Relaxed structures: P63/mmc InGaO3(0001) on C2/c BiO2(100)

6 cells of InGaO3(0001) on 2 of BiO2(100), with [01-10] along [001]; the film is strained by +3.7% and −3.3% in the plane and −0.1% along its normal. The learned potential PET-MAD placed the film on the substrate, for up to three pairs of terminations. DFT then relaxed up to 6 Å on each side of the interface, with the rest of the substrate held and the rest of the film rigid, and the same atoms of each slab alone.

The strained slab of P63/mmc InGaO3(0001) alone (18 Ga, 18 In and 54 O atoms), relaxed in r2SCAN+rVV10:
90
Lattice="0 5.5623 0 -10.3305 0 0 0 0 33.6" pbc="T T F"
O -10.129 3.995 7.279
O -6.686 3.995 7.279
O -3.242 3.995 7.279
Ga -8.408 3.953 7.911
Ga -4.964 3.954 7.911
Ga -1.521 3.953 7.911
O -8.406 3.618 9.692
O -4.963 3.618 9.691
O -1.519 3.618 9.691
O -10.127 0.76 9.763
O -6.684 0.759 9.763
O -3.24 0.759 9.763
In -8.405 1.667 10.723
In -4.962 1.667 10.723
In -1.518 1.667 10.723
In -10.127 4.532 10.886
In -6.684 4.532 10.886
In -3.24 4.532 10.886
O -10.127 2.628 11.817
O -6.684 2.628 11.817
O -3.24 2.628 11.817
O -8.405 5.384 11.88
O -4.962 5.384 11.88
O -1.518 5.384 11.88
O -8.404 1.81 13.798
O -4.961 1.81 13.798
O -1.517 1.81 13.798
Ga -10.126 2.688 13.798
Ga -6.683 2.688 13.798
Ga -3.239 2.688 13.798
O -10.126 4.591 13.798
O -6.683 4.591 13.798
O -3.239 4.591 13.798
Ga -8.405 5.469 13.798
Ga -4.961 5.469 13.798
Ga -1.518 5.469 13.798
O -10.126 2.633 15.751
O -6.683 2.633 15.751
O -3.239 2.633 15.751
O -8.405 5.414 15.751
O -4.961 5.414 15.751
O -1.518 5.414 15.751
In -8.405 1.73 16.802
In -4.961 1.73 16.802
In -1.518 1.73 16.802
In -10.127 4.511 16.802
In -6.683 4.511 16.802
In -3.24 4.511 16.802
O -10.126 0.827 17.855
O -6.683 0.827 17.855
O -3.239 0.827 17.855
O -8.405 3.608 17.855
O -4.961 3.608 17.855
O -1.518 3.608 17.855
Ga -10.126 0.773 19.807
Ga -6.683 0.773 19.807
Ga -3.239 0.773 19.807
O -8.404 1.651 19.808
O -4.961 1.651 19.808
O -1.517 1.651 19.808
Ga -8.404 3.554 19.807
Ga -4.961 3.554 19.807
Ga -1.517 3.554 19.807
O -10.126 4.432 19.808
O -6.683 4.432 19.808
O -3.239 4.432 19.808
O -10.125 0.853 21.727
O -6.681 0.853 21.727
O -3.238 0.853 21.727
O -8.404 3.602 21.788
O -4.96 3.602 21.788
O -1.517 3.602 21.788
In -8.403 1.701 22.726
In -4.96 1.701 22.726
In -1.516 1.701 22.726
In -10.125 4.567 22.879
In -6.681 4.567 22.879
In -3.238 4.567 22.879
O -8.403 5.469 23.834
O -4.959 5.469 23.834
O -1.516 5.469 23.834
O -10.124 2.617 23.914
O -6.681 2.617 23.914
O -3.237 2.617 23.914
Ga -10.127 2.334 25.71
Ga -6.684 2.334 25.71
Ga -3.24 2.334 25.71
O -8.405 2.29 26.348
O -4.962 2.29 26.348
O -1.518 2.29 26.348
